Relaxed structures from a DFT study of these cases:
- tetrakis(ethylmethylamido)hafnium adsorbed on a full inhibitor layer of ethanol (bound by EtOH → C2H5O* + ½ H2; 4.7 per nm²) on bare Cu(111)
- the reaction Hf(NEtMe)4 → Hf(NEtMe)3* + NEtMe* (Hf(NEtMe)4 = tetrakis(ethylmethylamido)hafnium) at a full inhibitor layer of ethanol (bound by EtOH → C2H5O* + ½ H2; 4.7 per nm²) on bare Cu(111)
- the reaction [C2H5O]* + Hf(NEtMe)4 → NEtMe* + [C2H5O]Hf(NEtMe)3 (Hf(NEtMe)4 = tetrakis(ethylmethylamido)hafnium) at a full inhibitor layer of ethanol (bound by EtOH → C2H5O* + ½ H2; 4.7 per nm²) on bare Cu(111)
- the reaction Hf(NEtMe)4 → C12H31HfN4* + H* (by C-H scission; Hf(NEtMe)4 = tetrakis(ethylmethylamido)hafnium) at a full inhibitor layer of ethanol (bound by EtOH → C2H5O* + ½ H2; 4.7 per nm²) on bare Cu(111)
- tetrakis(ethylmethylamido)hafnium adsorbed on a full inhibitor layer of ethanol (bound by EtOH → C2H5O* + ½ H2; 4.7 per nm²), less one molecule per cell, on bare Cu(111)
- the reaction Hf(NEtMe)4 → Hf(NEtMe)3* + NEtMe* (Hf(NEtMe)4 = tetrakis(ethylmethylamido)hafnium) at a full inhibitor layer of ethanol (bound by EtOH → C2H5O* + ½ H2; 4.7 per nm²), less one molecule per cell, on bare Cu(111)
- the reaction [C2H5O]* + Hf(NEtMe)4 → NEtMe* + [C2H5O]Hf(NEtMe)3 (Hf(NEtMe)4 = tetrakis(ethylmethylamido)hafnium) at a full inhibitor layer of ethanol (bound by EtOH → C2H5O* + ½ H2; 4.7 per nm²), less one molecule per cell, on bare Cu(111)
- the reaction Hf(NEtMe)4 → C12H31HfN4* + H* (by C-H scission; Hf(NEtMe)4 = tetrakis(ethylmethylamido)hafnium) at a full inhibitor layer of ethanol (bound by EtOH → C2H5O* + ½ H2; 4.7 per nm²), less one molecule per cell, on bare Cu(111)

They can include metastable forms and reference structures, such as a clean host or a free molecule. Learned potentials proposed many of the starting structures, and made any amorphous part.

A slab (C12Cu108H30O6), relaxed in r2SCAN+rVV10 with the first 54 atoms held:
156
Lattice="13.0813 0 0 -6.5407 11.3288 0 0 0 25" pbc="T T F"
Cu 2.907 0 6
Cu 7.267 0 6
Cu 11.628 0 6
Cu 0.727 1.259 6
Cu 5.087 1.259 6
Cu 9.448 1.259 6
Cu -1.454 2.518 6
Cu 2.907 2.518 6
Cu 7.267 2.518 6
Cu 0.727 3.776 6
Cu 5.087 3.776 6
Cu 9.448 3.776 6
Cu -1.454 5.035 6
Cu 2.907 5.035 6
Cu 7.267 5.035 6
Cu -3.634 6.294 6
Cu 0.727 6.294 6
Cu 5.087 6.294 6
Cu -1.454 7.553 6
Cu 2.907 7.553 6
Cu 7.267 7.553 6
Cu -3.634 8.811 6
Cu 0.727 8.811 6
Cu 5.087 8.811 6
Cu -5.814 10.07 6
Cu -1.453 10.07 6
Cu 2.907 10.07 6
Cu 1.454 0 8.056
Cu 5.814 0 8.056
Cu 10.174 0 8.056
Cu -0.727 1.259 8.056
Cu 3.634 1.259 8.056
Cu 7.994 1.259 8.056
Cu 1.454 2.518 8.056
Cu 5.814 2.518 8.056
Cu 10.174 2.518 8.056
Cu -0.727 3.776 8.056
Cu 3.634 3.776 8.056
Cu 7.994 3.776 8.056
Cu -2.907 5.035 8.056
Cu 1.454 5.035 8.056
Cu 5.814 5.035 8.056
Cu -0.727 6.294 8.056
Cu 3.634 6.294 8.056
Cu 7.994 6.294 8.056
Cu -2.907 7.553 8.056
Cu 1.454 7.553 8.056
Cu 5.814 7.553 8.056
Cu -5.087 8.811 8.056
Cu -0.727 8.811 8.056
Cu 3.634 8.811 8.056
Cu -2.907 10.07 8.056
Cu 1.454 10.07 8.056
Cu 5.814 10.07 8.056
Cu 8.728 0.002 10.095
Cu 2.193 1.247 10.091
Cu 6.515 1.242 10.096
Cu 10.899 1.243 10.12
Cu -0.018 2.526 10.115
Cu 4.348 2.493 10.096
Cu 8.726 2.509 10.093
Cu 2.171 3.748 10.13
Cu 6.542 3.777 10.108
Cu 10.887 3.774 10.119
Cu -0.014 5.026 10.096
Cu 4.35 5.017 10.066
Cu 8.709 5.011 10.141
Cu 2.158 6.278 10.085
Cu 6.537 6.279 10.095
Cu -0.003 7.535 10.12
Cu 8.705 7.53 10.08
Cu 4.364 7.554 10.099
Cu -2.179 8.795 10.079
Cu 2.159 8.794 10.101
Cu 6.531 8.798 10.121
Cu -0.008 10.041 10.09
Cu -4.38 10.082 10.129
Cu 4.364 10.057 10.089
Cu -2.179 11.31 10.125
Cu 6.531 11.316 10.082
Cu -2.201 6.285 10.151
Cu 11.61 0.004 12.125
Cu 0.73 1.256 12.059
Cu 7.24 2.497 12.096
Cu 5.07 3.779 12.101
Cu 2.937 5.029 12.108
Cu 0.792 6.296 12.144
Cu 5.037 6.262 12.101
Cu -1.504 7.512 12.149
Cu 2.906 7.523 12.122
Cu 7.218 7.576 12.109
Cu -3.653 8.803 12.06
Cu 2.884 10.045 12.09
Cu -1.463 10.084 12.124
Cu 0.733 11.323 12.09
Cu 9.396 1.179 12.16
Cu 5.16 1.258 12.182
Cu -1.393 2.49 12.155
Cu 2.889 2.561 12.18
Cu 0.747 3.74 12.182
Cu 9.403 3.777 12.171
Cu -1.5 5.027 12.16
Cu 7.19 4.952 12.2
Cu -3.618 6.291 12.191
Cu 5.008 8.725 12.179
Cu 0.809 8.803 12.189
Cu -5.768 10.063 12.176
Cu -3.662 11.268 12.179
O 3.641 1.238 13.507
O 10.198 2.449 13.507
O -0.016 5.086 13.531
O 7.899 6.325 13.489
O -0.73 8.793 13.487
O 5.775 10.031 13.49
H 8.903 0.534 14.932
C 3.681 1.291 14.928
C 10.251 2.213 14.91
C 0.114 5.131 14.946
C 7.768 6.429 14.9
C -0.803 8.886 14.903
H -2.922 9.259 14.932
C 5.757 10.046 14.912
H 0.247 0.602 15.033
H 5.559 2.335 15.04
H 4.144 3.394 15.024
H 11.13 1.591 15.125
H 8.11 2.097 15.13
H 1.624 3.611 15.051
H -2.479 7.555 15.086
H -5.239 10.519 15.141
H -0.029 2.999 15.197
H 0.799 5.946 15.212
H 6.702 6.371 15.158
H 8.138 7.414 15.214
H -0.505 9.9 15.201
H 4.776 10.41 15.244
H 4.082 0.338 15.3
H 2.654 1.388 15.301
H 8.153 4.352 15.257
H 9.596 5.373 15.283
H -0.079 8.186 15.337
H 5.869 9.017 15.274
C 8.998 1.519 15.398
C 4.534 2.445 15.405
H 10.391 3.172 15.422
H -0.868 5.363 15.382
C -2.202 8.57 15.385
C -6.21 10.92 15.444
C 0.639 3.816 15.479
C 8.543 5.321 15.574
H 9.023 1.395 16.483
H 4.551 2.486 16.498
H -2.275 8.651 16.473
H -6.242 10.981 16.535
H 0.728 3.84 16.569
H 8.474 5.391 16.662

A slab (C24Cu108H62HfN4O6), relaxed in r2SCAN+rVV10 with the first 54 atoms held:
205
Lattice="13.0813 0 0 -6.5407 11.3288 0 0 0 30" pbc="T T F"
Cu 2.907 0 6
Cu 7.267 0 6
Cu 11.628 0 6
Cu 0.727 1.259 6
Cu 5.087 1.259 6
Cu 9.448 1.259 6
Cu -1.454 2.518 6
Cu 2.907 2.518 6
Cu 7.267 2.518 6
Cu 0.727 3.776 6
Cu 5.087 3.776 6
Cu 9.448 3.776 6
Cu -1.454 5.035 6
Cu 2.907 5.035 6
Cu 7.267 5.035 6
Cu -3.634 6.294 6
Cu 0.727 6.294 6
Cu 5.087 6.294 6
Cu -1.454 7.553 6
Cu 2.907 7.553 6
Cu 7.267 7.553 6
Cu -3.634 8.811 6
Cu 0.727 8.811 6
Cu 5.087 8.811 6
Cu -5.814 10.07 6
Cu -1.453 10.07 6
Cu 2.907 10.07 6
Cu 1.454 0 8.056
Cu 5.814 0 8.056
Cu 10.174 0 8.056
Cu -0.727 1.259 8.056
Cu 3.634 1.259 8.056
Cu 7.994 1.259 8.056
Cu 1.454 2.518 8.056
Cu 5.814 2.518 8.056
Cu 10.174 2.518 8.056
Cu -0.727 3.776 8.056
Cu 3.634 3.776 8.056
Cu 7.994 3.776 8.056
Cu -2.907 5.035 8.056
Cu 1.454 5.035 8.056
Cu 5.814 5.035 8.056
Cu -0.727 6.294 8.056
Cu 3.634 6.294 8.056
Cu 7.994 6.294 8.056
Cu -2.907 7.553 8.056
Cu 1.454 7.553 8.056
Cu 5.814 7.553 8.056
Cu -5.087 8.811 8.056
Cu -0.727 8.811 8.056
Cu 3.634 8.811 8.056
Cu -2.907 10.07 8.056
Cu 1.454 10.07 8.056
Cu 5.814 10.07 8.056
Cu 2.185 1.249 10.091
Cu 10.9 1.235 10.128
Cu 6.514 1.252 10.092
Cu -0.023 2.528 10.127
Cu 4.348 2.498 10.094
Cu 8.723 2.505 10.093
Cu 2.181 3.757 10.129
Cu 6.543 3.785 10.104
Cu 10.879 3.751 10.094
Cu -0.001 5.024 10.083
Cu 4.333 5.023 10.096
Cu 8.711 5.008 10.137
Cu -2.2 6.304 10.12
Cu 2.168 6.277 10.103
Cu 6.547 6.277 10.095
Cu 0.004 7.537 10.139
Cu 8.707 7.536 10.079
Cu 4.364 7.56 10.103
Cu -2.173 8.801 10.087
Cu 2.156 8.801 10.058
Cu 6.534 8.792 10.116
Cu -0.006 10.043 10.098
Cu -4.373 10.084 10.12
Cu 4.359 10.054 10.114
Cu -2.178 11.313 10.13
Cu 2.187 11.323 10.1
Cu 6.526 11.313 10.081
Cu 7.259 0.02 12.079
Cu 0.718 1.256 12.063
Cu 2.901 2.532 12.146
Cu 7.244 2.508 12.095
Cu 5.089 3.78 12.103
Cu -1.483 5.019 12.059
Cu 0.695 6.283 12.138
Cu 5.061 6.277 12.095
Cu 2.91 7.555 12.097
Cu 7.246 7.572 12.118
Cu -3.64 8.808 12.058
Cu -5.767 10.062 12.14
Cu -1.464 10.088 12.137
Cu 2.878 10.054 12.124
Cu 11.613 0.002 12.15
Cu 9.398 1.181 12.159
Cu 5.153 1.264 12.181
Cu -1.412 2.503 12.186
Cu 0.697 3.718 12.166
Cu 9.415 3.769 12.168
Cu 2.972 5.032 12.188
Cu 7.206 4.956 12.219
Cu -3.609 6.28 12.157
Cu -1.497 7.48 12.186
Cu 5.06 8.735 12.199
Cu 0.782 8.81 12.194
Cu -3.661 11.276 12.183
H 2.236 8.79 13.094
O 7.948 6.348 13.531
O -0.768 8.81 13.536
O 3.646 1.264 13.555
O 10.165 2.422 13.56
O 1.413 5.025 13.561
O 5.858 10.061 13.56
H 3.271 7.178 14.414
H 4.191 5.299 14.73
H -0.814 4.154 14.772
H -3.08 5.392 14.779
H -4.856 10.472 14.76
H 8.578 0.661 14.898
C 10.182 2.105 14.938
H 5.297 2.863 14.91
C 1.183 4.924 14.947
H -0.727 5.913 14.908
C 8.192 6.528 14.907
C -0.611 8.916 14.93
C 6.124 10.059 14.945
H 0.684 0.584 14.96
C 3.706 1.407 14.96
H 3.324 9.622 14.951
H 5.842 1.203 15.122
H 10.956 1.343 15.118
H 8.049 2.32 15.15
H 8.648 7.515 15.062
H -0.164 9.895 15.165
H 2.91 2.095 15.286
H 1.62 3.984 15.318
H 8.608 4.459 15.32
C -0.294 4.977 15.273
H 0.094 8.139 15.269
H 6.259 9.015 15.279
H -2.662 9.466 15.265
C -5.728 10.875 15.284
H 3.503 0.436 15.432
C 8.831 1.599 15.404
C 5.062 1.916 15.405
C 9.105 5.427 15.406
C 3.521 7.566 15.406
H 10.467 2.999 15.51
H 1.704 5.751 15.456
H 7.237 6.529 15.456
H -2.324 7.743 15.481
H 5.256 10.467 15.478
C -1.932 8.748 15.65
H 5.59 5.291 15.811
C 4.511 5.451 15.768
H 1.977 8.948 15.822
C 3.07 8.924 15.755
N 4.18 6.805 16.235
H 4.018 4.708 16.402
H -0.469 4.901 16.352
H 9.418 5.58 16.443
H -5.527 10.864 16.362
H 8.82 1.44 16.488
H 5.092 2.058 16.491
H -1.817 8.904 16.727
H 3.484 9.268 16.705
H 1.673 6.808 17.331
H 3.917 11.191 17.441
H 12.046 0.608 17.615
H 8.235 8.314 17.623
H 7.599 5.15 17.673
H 5.848 9.527 17.668
H 5.971 4.628 18.097
H -3.892 6.912 18.105
C 4.756 11.326 18.123
C 1.417 7.071 18.359
H 0.331 7.16 18.401
Hf 4.577 7.167 18.359
C 6.833 5.202 18.454
C -4.454 7.766 18.484
C 5.367 9.994 18.545
H 1.829 8.061 18.586
N 6.444 6.566 18.776
H 10.943 0.557 18.99
H -3.754 8.418 19.012
H 1.491 5.038 19.051
N 4.428 9.031 19.117
H 7.218 4.685 19.344
C 1.906 6.017 19.339
H 6.182 10.195 19.259
N 3.359 5.933 19.404
C 7.498 7.341 19.416
H 7.042 8.232 19.858
H 3.423 3.902 20
H 2.975 10.316 19.986
C 3.78 4.89 20.323
H 1.51 6.234 20.343
H 7.912 6.758 20.253
C 3.691 9.53 20.259
H 4.866 4.853 20.397
H 3.133 8.717 20.727
H 4.368 9.952 21.016
H 3.38 5.066 21.331

A slab (C24Cu108H62HfN4O6), relaxed in r2SCAN+rVV10 with the first 54 atoms held:
205
Lattice="13.0813 0 0 -6.5407 11.3288 0 0 0 30" pbc="T T F"
Cu 2.907 0 6
Cu 7.267 0 6
Cu 11.628 0 6
Cu 0.727 1.259 6
Cu 5.087 1.259 6
Cu 9.448 1.259 6
Cu -1.454 2.518 6
Cu 2.907 2.518 6
Cu 7.267 2.518 6
Cu 0.727 3.776 6
Cu 5.087 3.776 6
Cu 9.448 3.776 6
Cu -1.454 5.035 6
Cu 2.907 5.035 6
Cu 7.267 5.035 6
Cu -3.634 6.294 6
Cu 0.727 6.294 6
Cu 5.087 6.294 6
Cu -1.454 7.553 6
Cu 2.907 7.553 6
Cu 7.267 7.553 6
Cu -3.634 8.811 6
Cu 0.727 8.811 6
Cu 5.087 8.811 6
Cu -5.814 10.07 6
Cu -1.453 10.07 6
Cu 2.907 10.07 6
Cu 1.454 0 8.056
Cu 5.814 0 8.056
Cu 10.174 0 8.056
Cu -0.727 1.259 8.056
Cu 3.634 1.259 8.056
Cu 7.994 1.259 8.056
Cu 1.454 2.518 8.056
Cu 5.814 2.518 8.056
Cu 10.174 2.518 8.056
Cu -0.727 3.776 8.056
Cu 3.634 3.776 8.056
Cu 7.994 3.776 8.056
Cu -2.907 5.035 8.056
Cu 1.454 5.035 8.056
Cu 5.814 5.035 8.056
Cu -0.727 6.294 8.056
Cu 3.634 6.294 8.056
Cu 7.994 6.294 8.056
Cu -2.907 7.553 8.056
Cu 1.454 7.553 8.056
Cu 5.814 7.553 8.056
Cu -5.087 8.811 8.056
Cu -0.727 8.811 8.056
Cu 3.634 8.811 8.056
Cu -2.907 10.07 8.056
Cu 1.454 10.07 8.056
Cu 5.814 10.07 8.056
Cu 2.169 8.797 10.05
Cu 8.72 0.002 10.084
Cu 2.181 1.242 10.09
Cu 6.523 1.229 10.118
Cu 10.901 1.236 10.126
Cu -0.027 2.526 10.135
Cu 4.349 2.492 10.092
Cu 8.72 2.507 10.086
Cu 2.176 3.754 10.138
Cu 6.543 3.782 10.092
Cu 10.883 3.752 10.099
Cu 0.006 5.014 10.083
Cu 4.331 5.018 10.093
Cu 8.719 5.016 10.127
Cu -2.195 6.296 10.114
Cu 2.166 6.262 10.083
Cu 6.551 6.286 10.088
Cu 0 7.531 10.141
Cu 8.715 7.549 10.122
Cu 4.369 7.556 10.09
Cu -2.191 8.792 10.093
Cu 6.532 8.791 10.13
Cu -0.022 10.049 10.075
Cu 4.343 10.056 10.122
Cu -2.185 11.313 10.118
Cu 6.523 11.306 10.08
Cu -4.373 10.063 10.155
Cu 2.904 7.534 12.048
Cu 11.588 0.006 12.142
Cu 9.39 1.202 12.128
Cu 0.703 1.253 12.065
Cu 2.894 2.532 12.143
Cu 7.236 2.501 12.084
Cu 5.092 3.78 12.09
Cu -1.455 5.02 12.062
Cu 5.066 6.273 12.079
Cu 0.753 8.788 12.138
Cu 2.858 10.043 12.128
Cu -1.428 10.067 12.107
Cu 5.15 1.253 12.182
Cu -1.425 2.498 12.202
Cu 0.693 3.72 12.185
Cu 9.416 3.773 12.156
Cu 2.968 5.039 12.187
Cu 7.216 4.964 12.168
Cu -3.572 6.265 12.154
Cu 0.725 6.301 12.156
Cu -1.414 7.493 12.19
Cu 7.225 7.563 12.15
Cu 5.013 8.731 12.194
Cu -3.668 8.81 12.171
Cu -5.791 10.069 12.171
Cu -3.679 11.307 12.173
Cu 0.717 11.305 12.155
H 1.412 10.054 13.102
O 8.009 6.276 13.527
O -2.142 8.833 13.549
O 5.78 10.06 13.546
O 3.664 1.29 13.561
O 10.097 2.436 13.571
O 1.429 4.984 13.598
H 2.705 8.038 14.316
H 3.83 6.076 14.597
H -0.934 4.436 14.721
H 1.022 0.163 14.824
H 7.868 1.415 14.751
H 5.242 3.099 14.828
H 3.556 3.635 14.842
C 9.918 2.073 14.925
H 9.716 4.778 14.889
C 1.059 5.211 14.94
C 8.009 6.077 14.924
H 5.267 7.055 14.917
C -1.951 9.073 14.927
C 5.907 10.137 14.946
C 3.791 1.503 14.954
H -0.528 0.958 15.092
H 10.304 1.052 15.07
H 0.744 6.263 15.053
H -1.228 9.893 15.054
H -3.702 10.29 15.083
H 8.045 3.123 15.153
H 7.276 5.294 15.174
H -2.97 6.469 15.187
C 8.459 2.128 15.337
C 4.256 2.91 15.267
H 0.249 3.246 15.283
H 6.473 9.26 15.303
C 0.072 0.084 15.359
H 4.503 0.771 15.363
H 2.819 1.324 15.434
C -0.064 4.291 15.37
C 9.388 5.68 15.411
C 4.409 6.563 15.387
H 7.674 6.999 15.425
H -1.511 8.177 15.394
C 2.768 8.248 15.39
H 4.904 10.091 15.403
H 2.125 10.255 15.384
H -3.967 8.599 15.511
H 10.519 2.74 15.562
H 1.934 5.063 15.596
C -3.263 9.43 15.59
H 0.86 9.104 15.687
C 1.908 9.321 15.919
H 4.778 5.791 16.067
N 3.595 7.547 16.114
H 0.273 0.103 16.436
H 8.345 1.894 16.401
H 4.314 3.063 16.351
H -0.364 4.489 16.405
H 9.396 5.483 16.489
H -3.121 9.677 16.647
H 2.03 9.47 16.992
H 1.13 6.952 17.143
H 3.277 11.302 17.279
H 7.091 5.629 17.473
H 7.525 8.873 17.583
H 11.282 0.838 17.739
H 5.51 4.976 17.898
H 8.515 7.446 17.886
H 5.191 9.769 17.869
C 10.495 0.177 18.107
H -0.341 6.826 18.089
C 0.74 6.957 18.162
C 6.332 5.601 18.262
Hf 3.943 7.436 18.26
C 7.96 8.252 18.37
H 1.137 4.877 18.53
N 5.857 6.926 18.635
H 0.922 7.941 18.607
C 4.566 10.224 18.659
H 9.942 0.716 18.879
H -4.403 8.862 18.924
C 1.364 5.851 18.991
H 6.764 5.084 19.131
N 2.805 6 19.134
N 3.611 9.219 19.126
C 6.877 7.724 19.302
H 3.178 3.95 19.52
H 5.262 10.483 19.474
H 6.389 8.564 19.802
H 2.012 10.416 19.847
C 3.345 4.94 19.969
H 0.903 5.832 19.991
H 4.417 5.07 20.122
H 7.339 7.119 20.097
C 2.741 9.671 20.189
H 2.187 8.825 20.599
H 2.864 4.936 20.957
H 3.317 10.125 21.008

A slab (C12Cu108H30O6), relaxed in r2SCAN+rVV10 with the first 54 atoms held:
156
Lattice="13.0813 0 0 -6.5407 11.3288 0 0 0 25" pbc="T T F"
Cu 2.907 0 6
Cu 7.267 0 6
Cu 11.628 0 6
Cu 0.727 1.259 6
Cu 5.087 1.259 6
Cu 9.448 1.259 6
Cu -1.454 2.518 6
Cu 2.907 2.518 6
Cu 7.267 2.518 6
Cu 0.727 3.776 6
Cu 5.087 3.776 6
Cu 9.448 3.776 6
Cu -1.454 5.035 6
Cu 2.907 5.035 6
Cu 7.267 5.035 6
Cu -3.634 6.294 6
Cu 0.727 6.294 6
Cu 5.087 6.294 6
Cu -1.454 7.553 6
Cu 2.907 7.553 6
Cu 7.267 7.553 6
Cu -3.634 8.811 6
Cu 0.727 8.811 6
Cu 5.087 8.811 6
Cu -5.814 10.07 6
Cu -1.453 10.07 6
Cu 2.907 10.07 6
Cu 1.454 0 8.056
Cu 5.814 0 8.056
Cu 10.174 0 8.056
Cu -0.727 1.259 8.056
Cu 3.634 1.259 8.056
Cu 7.994 1.259 8.056
Cu 1.454 2.518 8.056
Cu 5.814 2.518 8.056
Cu 10.174 2.518 8.056
Cu -0.727 3.776 8.056
Cu 3.634 3.776 8.056
Cu 7.994 3.776 8.056
Cu -2.907 5.035 8.056
Cu 1.454 5.035 8.056
Cu 5.814 5.035 8.056
Cu -0.727 6.294 8.056
Cu 3.634 6.294 8.056
Cu 7.994 6.294 8.056
Cu -2.907 7.553 8.056
Cu 1.454 7.553 8.056
Cu 5.814 7.553 8.056
Cu -5.087 8.811 8.056
Cu -0.727 8.811 8.056
Cu 3.634 8.811 8.056
Cu -2.907 10.07 8.056
Cu 1.454 10.07 8.056
Cu 5.814 10.07 8.056
Cu 2.181 1.244 10.087
Cu 6.518 1.242 10.098
Cu 10.898 1.24 10.123
Cu -0.026 2.528 10.13
Cu 4.35 2.491 10.089
Cu 8.725 2.506 10.087
Cu 2.18 3.76 10.128
Cu 6.546 3.78 10.094
Cu 10.886 3.757 10.095
Cu 0.008 5.022 10.087
Cu 4.332 5.02 10.097
Cu 8.721 5.018 10.127
Cu -2.199 6.3 10.12
Cu 2.168 6.269 10.095
Cu 6.544 6.286 10.085
Cu -0.01 7.523 10.128
Cu 4.362 7.557 10.108
Cu 8.712 7.552 10.119
Cu -2.191 8.799 10.094
Cu 2.17 8.793 10.066
Cu 6.528 8.793 10.132
Cu -0.022 10.051 10.082
Cu 4.357 10.056 10.099
Cu -2.185 11.311 10.12
Cu 2.183 11.327 10.092
Cu 6.526 11.308 10.077
Cu -4.373 10.065 10.155
Cu 11.589 0.008 12.121
Cu 9.379 1.173 12.147
Cu 0.707 1.251 12.062
Cu 2.895 2.536 12.128
Cu 7.243 2.497 12.081
Cu 5.093 3.776 12.085
Cu -1.46 5.022 12.062
Cu 5.057 6.278 12.095
Cu 2.89 7.555 12.105
Cu 7.221 7.57 12.139
Cu 0.758 8.802 12.108
Cu 2.858 10.038 12.101
Cu -1.393 10.071 12.133
Cu 0.725 11.298 12.111
Cu 5.163 1.248 12.177
Cu -1.425 2.499 12.198
Cu 0.687 3.709 12.169
Cu 9.418 3.772 12.156
Cu 2.977 5.041 12.192
Cu 7.211 4.963 12.157
Cu -3.579 6.263 12.169
Cu 0.711 6.329 12.168
Cu -1.427 7.504 12.185
Cu 5.007 8.731 12.204
Cu -3.663 8.813 12.166
Cu -5.781 10.075 12.172
Cu -3.67 11.31 12.174
O 3.669 1.31 13.529
O 10.098 2.43 13.534
O 1.436 4.996 13.501
O 7.961 6.281 13.49
O -2.156 8.842 13.533
O 5.779 10.073 13.496
H 4.042 3.695 14.737
H 7.894 1.419 14.775
H 5.544 2.766 14.828
H 0.982 0.149 14.943
H -0.544 1.029 14.888
C 3.763 1.562 14.926
C 9.905 2.175 14.921
H -0.677 4.175 14.926
C 1.289 5.046 14.915
H -0.667 5.943 14.852
C 7.855 6.128 14.901
C -2.036 9.038 14.936
C 5.791 10.21 14.91
H 7.996 3.17 15.006
H 9.582 4.86 15.003
H -3.733 10.339 15.039
H 7.106 5.355 15.117
H -1.284 9.817 15.121
H 10.323 1.188 15.156
C 4.524 2.837 15.216
C -0.044 0.157 15.318
H 2.747 1.621 15.338
C 8.44 2.214 15.295
C -0.175 5.073 15.299
H 1.805 5.942 15.283
H -3.16 6.558 15.313
H 7.482 7.066 15.332
H 6.299 9.338 15.34
H 4.753 10.202 15.269
H 4.268 0.711 15.4
H 1.782 4.168 15.35
H -1.663 8.114 15.395
H -4.11 8.647 15.354
H 10.471 2.919 15.498
C 9.199 5.76 15.488
C -3.371 9.432 15.525
H 4.572 3.021 16.293
H -0.021 0.264 16.405
H 8.31 2.08 16.372
H -0.297 5.121 16.385
H 9.127 5.578 16.564
H -3.294 9.616 16.601
